Relaxed surfaces of Cs4BGa3Te8 (Cc)

Miller indices refer to the conventional cell with roughly a = 11.6 Å, b = 11.6 Å, c = 17.9 Å, beta = 99.3°. A slab's termination, or an adsorbate's site, needn't be the most stable one. Unless it was free, the lattice is the bulk crystal's, which may come from another functional.

A (10-2) slab (6 B, 24 Cs, 18 Ga and 48 Te atoms), relaxed in r2SCAN+rVV10 with the first 32 atoms held:
96
Lattice="11.6551 0 0 0 26.9972 0 0 0 26.5029" pbc="T T F"
Te 5.058 10.906 11.983
Te 6.597 24.405 11.983
Te 0.919 1.625 12.08
Ga 0.698 12.943 12.146
Te 10.737 15.124 12.08
Ga 10.957 26.442 12.146
Cs 6.567 1.28 12.208
Cs 5.088 14.778 12.208
Cs 5.104 6.975 12.341
Ga 0.789 8.955 12.284
Te 10.744 10.913 12.255
Cs 6.552 20.474 12.341
Ga 10.866 22.453 12.284
Te 0.912 24.411 12.255
Te 11.037 6.732 12.459
Te 0.618 20.231 12.459
Te 3.541 3.619 13.779
Te 8.114 17.117 13.779
B 2.234 1.681 14.036
Cs 9.506 3.601 14.011
Te 8.177 13.27 14.004
B 9.421 15.18 14.036
Cs 2.149 17.099 14.011
Te 3.479 26.769 14.004
Ga 3.625 11.094 14.142
Ga 8.03 24.593 14.142
Cs 7.959 9.297 14.219
Cs 3.696 22.795 14.219
Te 2.167 13.238 14.263
Te 9.488 26.737 14.263
Te 2.17 8.933 14.52
Te 9.485 22.431 14.52
Te 5.061 6.519 7.844
Te 6.594 20.017 7.844
Cs 9.112 2.508 8.01
Te 10.725 6.019 8.003
Cs 2.543 16.006 8.01
Te 0.93 19.517 8.003
Cs 11.273 9.823 8.181
Cs 0.383 23.321 8.181
Te 4.791 10.862 8.349
Te 6.864 24.36 8.349
Te 5.092 2.349 8.603
Te 6.563 15.847 8.603
Ga 6.028 8.654 8.835
Ga 5.627 22.153 8.835
Ga 6.06 4.549 9.109
Ga 5.595 18.048 9.109
Te 2.195 12.691 9.972
Te 9.46 26.19 9.972
Cs 1.999 4.857 10.074
Cs 9.656 18.355 10.074
Ga 9.612 6.568 10.193
Te 2.416 8.818 10.249
Te 8.125 8.826 10.239
Cs 8.036 12.719 10.165
Ga 2.043 20.066 10.193
Te 3.53 22.324 10.239
Te 9.239 22.317 10.249
Cs 3.619 26.217 10.165
B 3.531 10.81 10.288
B 8.124 24.309 10.288
Te 7.831 4.691 10.926
Te 3.824 18.19 10.926
Te 6.738 5.926 15.601
Te 4.917 19.424 15.601
Te 0.824 1.881 15.839
Ga 5.194 3.774 15.83
Te 10.832 15.379 15.839
Ga 6.461 17.272 15.83
Te 6.795 1.756 16.049
Ga 6.572 13.312 16.044
Te 4.86 15.255 16.049
Ga 5.083 26.811 16.044
Cs 11.034 11.434 16.148
Cs 0.621 24.933 16.148
Cs 0.719 5.834 16.192
Cs 10.936 19.332 16.192
Te 5.204 11.096 16.258
Te 6.451 24.595 16.258
B 8.479 5.961 17.068
B 3.176 19.46 17.068
Te 9.235 7.956 17.427
Te 2.42 21.454 17.427
Ga 2.714 2.018 17.551
Ga 8.941 15.517 17.551
Te 9.33 4.202 17.906
Te 2.325 17.7 17.906
Te 3.81 4.258 18.136
Te 7.846 17.756 18.136
Cs 5.58 8.022 18.387
Te 7.948 13.33 18.378
Cs 6.075 21.521 18.387
Te 3.707 26.829 18.378
Cs 6.658 2.153 19.631
Cs 4.997 15.652 19.631

A (111) slab (4 B, 16 Cs, 12 Ga and 32 Te atoms), relaxed in r2SCAN+rVV10 with the first 26 atoms held:
64
Lattice="8.239 0 0 -1.9807 20.3388 0 0 0 29.3083" pbc="T T F"
Te 1.933 11.95 12.029
Te 6.466 11.941 12.025
Te -0.069 8.667 12.338
Te 4.277 8.355 12.455
Te 1.921 4.896 12.696
Cs 2.038 0.968 12.767
Te 6.156 1.335 12.795
Cs 6.284 5.18 12.874
Te 2 18 13.375
Te 6.349 17.993 13.368
Cs 4.177 14.765 13.706
Cs 0.067 14.793 13.83
Ga 4.178 19.264 13.996
Ga 2.037 5.203 15.312
Cs 2.091 9.591 15.425
Cs 6.245 9.716 15.495
Te 4.277 6.407 15.822
Te -0.076 6.458 16.148
Te 2.078 2.721 16.175
Cs 6.189 3.039 16.382
Cs 0.054 19.342 16.43
Te 4.174 19.387 16.709
Te 2.254 16.226 16.838
Te 6.089 16.219 16.839
Te 0.054 12.555 17.012
Te 4.156 12.362 17.084
Te 4.285 10.555 8.565
Cs 2.076 13.811 8.73
Cs 6.26 13.948 8.671
Ga 2.084 9.321 8.758
Te 2.103 6.825 9.04
Te -0.103 10.578 9.036
Cs 2.033 3.006 9.092
Cs 6.201 6.982 9.193
Te 4.271 0.049 9.67
Te 8.038 0.042 9.668
Te 6.156 3.152 9.66
Te 0.058 16.667 9.957
Te 4.16 16.435 10.122
B 6.157 1.027 10.49
Ga 6.179 18.051 10.749
Ga 2.162 18.064 10.756
B 0.087 10.693 11.344
Ga 4.195 10.656 11.276
Ga 2.032 7.273 11.712
B 4.174 17.241 17.507
Ga 2.156 13.879 17.912
Ga 6.177 13.864 17.9
Ga 4.185 6.414 18.439
B 0.098 6.526 18.422
Ga 1.986 3.069 18.823
Te 1.971 7.84 19.043
Te 6.452 7.804 19.054
Te -0.047 4.572 19.518
Te 4.191 4.184 19.682
Te 4.17 17.621 19.81
Te 1.93 0.72 19.877
Cs 0.054 17.34 20.056
Cs 6.319 1.19 20.266
Cs 4.201 10.46 20.355
Cs 0.083 10.611 20.415
Ga 4.181 15.172 20.458
Te 2.023 13.863 20.61
Te 6.338 13.858 20.598

A (100) slab (4 B, 16 Cs, 12 Ga and 32 Te atoms), relaxed in r2SCAN+rVV10 with the first 20 atoms held:
64
Lattice="11.6551 0 0 0 17.8043 0 0 0 27.9913" pbc="T T F"
Ga 2.202 2.898 12.159
Ga 9.453 11.8 12.159
Ga 5.129 5.567 12.69
Ga 6.526 14.469 12.69
Te 0.618 1.13 13.313
Te 11.037 10.032 13.313
Cs 6.552 1.358 13.458
Cs 5.104 10.26 13.458
Te 9.306 4.155 13.941
Te 2.349 13.057 13.941
Te 3.661 3.917 14.05
Te 7.994 12.82 14.05
Cs 0.739 6.474 14.287
Cs 10.916 15.376 14.287
Te 6.746 6.764 14.514
Te 4.909 15.666 14.514
Ga 10.866 2.443 15.115
Ga 0.789 11.345 15.115
B 8.061 5.127 15.585
B 3.594 14.029 15.585
Te 3.369 5.105 8.116
Te 8.286 14.007 8.116
Cs 5.156 8.321 8.304
Cs 6.499 17.223 8.304
Te 1.125 7.744 8.855
Te 10.53 16.646 8.855
Ga 4.71 3.62 9.636
Ga 6.946 12.522 9.636
B 2.288 6.151 9.894
B 9.367 15.054 9.894
Cs 9.876 2.058 10.549
Cs 1.779 10.96 10.549
Te 3.805 1.408 10.563
Te 7.85 10.31 10.563
Te 0.835 4.68 10.846
Te 10.82 13.582 10.846
Te 6.789 4.427 10.88
Te 4.866 13.329 10.88
Cs 9.612 7.109 11.203
Cs 2.043 16.011 11.203
Te 3.572 7.281 11.469
Te 8.083 16.183 11.469
Te 9.493 0.561 16.312
Te 2.162 9.463 16.312
Cs 3.828 1.004 16.517
Cs 7.828 9.907 16.517
Te 6.668 3.72 16.668
Te 4.987 12.622 16.668
Te 0.894 3.554 16.93
Te 10.761 12.456 16.93
Te 9.383 6.431 16.993
Te 2.272 15.333 16.993
Cs 4.069 6.265 17.443
Cs 7.586 15.167 17.443
Ga 7.925 1.901 18.058
Ga 10.44 4.388 18.142
Ga 3.73 10.803 18.058
Ga 1.215 13.29 18.142
Cs 0.228 0.381 19.218
Te 6.341 0.351 19.229
Te 5.314 9.253 19.229
Cs 11.427 9.283 19.218
Te 9.387 3.121 20.007
Te 2.268 12.023 20.007

A (021) slab (4 B, 16 Cs, 12 Ga and 32 Te atoms), relaxed in r2SCAN+rVV10 with the first 25 atoms held:
64
Lattice="11.6483 0 0 3.0153 18.522 0 0 0 27.5148" pbc="T T F"
Cs 6.551 0.86 11.736
Ga 13.909 15.164 11.77
Te 8.205 7.112 12.216
Te 2.236 7.261 12.457
Te 12.337 13.221 12.609
Ga 5.197 17.7 12.707
Cs 6.62 13.423 12.788
Cs 10.971 9.685 13.051
Ga 6.499 5.415 13.19
Te 5.009 9.821 13.24
Te 9.37 16.096 13.722
Te 3.728 15.86 13.793
B 3.706 8.026 14.022
Te 7.917 3.432 14.202
Cs 2.2 3.7 14.179
Cs 12.455 18.337 14.433
Ga 10.918 14.207 14.605
Te 3.794 0.065 14.704
Te 10.956 6.256 14.829
Te 4.95 6.403 15.027
Te 9.524 12.14 15.453
B 8.126 16.798 15.497
Cs 3.78 12.57 15.637
Te 2.39 8.987 15.726
Cs 8.035 8.625 15.795
Te 3.258 18.006 8.163
Te 1.865 5.627 8.601
Cs 7.837 5.254 8.775
Cs 2.874 2.078 8.893
Te 10.856 8.504 9.03
Te 5.186 8.004 9.157
Te 9.522 1.887 9.445
Ga 4.623 16.264 9.378
B 9.408 9.745 9.622
Cs 9.904 14.526 9.919
Te 3.77 13.919 9.956
B 10.833 0.194 10.094
Cs 2.508 10.346 10.158
Te 7.896 10.933 10.336
Ga 3.54 6.275 10.364
Te 6.78 16.835 10.676
Te 12.444 17.08 10.827
Te 5.043 4.271 11.309
Ga 6.377 8.704 11.299
Cs 11.094 4.73 11.351
Te 0.568 1.038 11.779
Ga 9.718 4.338 15.995
Te 6.683 15.199 16.279
Te 12.546 15.005 16.62
Ga 12.617 6.924 16.733
Te 10.975 2.244 16.756
Cs 5.53 3.109 17.115
Te 9.36 17.84 17.121
Ga 7.915 13.153 17.35
Cs 4.109 17.623 17.439
Ga 10.4 15.629 17.906
Te 2.281 5.104 17.983
Te 6.342 11.309 18.088
Cs 11.823 11.453 18.312
Te 9.393 5.45 18.519
Te 10.74 7.842 18.451
Cs 4.733 8.001 18.641
Ga 11.788 3.583 19.23
Te 9.315 14.026 19.495
